Relaxed crystal structures

Ag3SI (Pm-3m), relaxed in r2SCAN+rVV10:
{"group": "Pm-3m", "cell": {"a": 4.922}, "sites": [["I", "1a", 0, 0, 0], ["S", "1b", 0.5, 0.5, 0.5], ["Ag", "3c", 0, 0.5, 0.5]]}

AgI (Cmcm), relaxed in r2SCAN+rVV10:
{"group": "Cmcm", "cell": {"a": 4.068, "b": 12.871, "c": 4.196}, "sites": [["Ag", "4c", 0, 0.4204, 0.25], ["I", "4c", 0, 0.1364, 0.25]]}

LiI (Cmcm), relaxed in r2SCAN+rVV10:
{"group": "Cmcm", "cell": {"a": 4.086, "b": 14.11, "c": 4.116}, "sites": [["Li", "4c", 0, 0.3345, 0.25], ["I", "4c", 0, 0.1343, 0.25]]}
